Relaxed point defects in MgZrN2 (I41/amd)

Each is one defect in a periodic cell, named by the atoms that it adds and removes. Nearby atoms may have rearranged, and its site needn't be the most stable one. Unless it was free, the lattice is the bulk crystal's, which may come from another functional.

One Mg vacancy (Mg19N40Zr20, net moment 1 μB), relaxed in r2SCAN:
79
Lattice="-8.9151 4.4576 0 -4.4576 -8.9151 0 -4.4576 -17.8302 9.208" pbc="T T T"
N -6.804 -5.573 1.039
N -11.024 -1.115 1.031
N -6.687 -10.029 1.059
N -11.143 -5.578 1.064
Mg -8.947 -5.565 1.135
Zr -2.288 -3.399 1.15
Zr -11.206 -3.286 1.15
Mg -8.882 -1.124 1.145
N -6.689 -1.11 1.057
Mg -4.471 -10.062 1.162
Zr -11.142 -7.803 1.151
N -8.921 -7.809 1.246
Zr -6.629 -7.751 1.155
Zr -6.623 -3.399 1.15
N -8.915 -3.346 1.234
Mg -4.445 -1.084 1.163
N -8.909 1.121 1.239
N -4.459 -7.923 1.273
N -4.457 -3.221 1.274
Mg -6.703 -14.489 3.431
N -11.134 -12.279 3.36
Zr -8.913 -12.307 3.445
N -6.694 -12.281 3.359
Zr -4.463 -12.249 3.436
Mg -11.131 -10.037 3.44
Mg -6.688 -10.029 3.434
N -11.143 -7.8 3.365
Zr -8.911 -7.804 3.448
N -6.679 -7.779 3.366
Zr -4.46 -7.75 3.447
Mg -11.153 -5.566 3.438
Mg -6.672 -5.572 3.441
Zr -8.915 -3.354 3.414
N -11.154 -3.326 3.359
N -13.361 -10.035 3.507
N -8.926 -5.571 3.542
N -8.905 -10.019 3.551
N -4.463 -10.04 3.55
N -8.919 -14.487 3.663
N -13.375 -12.265 5.643
N -4.457 -12.257 5.65
Zr -8.913 -18.934 5.748
N -13.375 -16.713 5.67
N -8.912 -16.719 5.691
N -8.913 -12.254 5.691
Zr -13.371 -10.036 5.716
Mg -11.147 -7.801 5.745
N -6.688 -18.942 5.845
Mg -11.144 -16.712 5.768
Mg -6.683 -16.714 5.755
Zr -13.377 -14.483 5.755
Zr -8.9 -14.483 5.8
N -6.685 -14.488 5.843
Mg -11.146 -12.264 5.753
Mg -6.681 -12.261 5.758
N -11.136 -10.035 5.819
Zr -8.922 -10.045 5.756
N -6.681 -10.031 5.841
N -11.156 -14.485 5.863
N -8.91 -23.403 7.851
N -13.359 -18.947 7.96
N -8.911 -18.937 7.968
N -13.381 -14.497 7.969
N -8.929 -14.482 7.997
Mg -13.372 -21.17 8.092
N -11.116 -21.181 8.15
Mg -8.911 -21.184 8.061
N -6.705 -21.183 8.146
Zr -15.646 -18.945 8.066
Zr -11.145 -18.948 8.065
Zr -6.69 -18.945 8.083
Mg -13.381 -16.726 8.064
N -11.145 -16.717 8.144
Mg -8.908 -16.712 8.071
Mg -4.459 -16.704 8.075
Zr -11.154 -14.484 8.073
Zr -6.622 -14.488 8.079
N -6.665 -16.708 8.153
N -11.17 -12.251 8.151
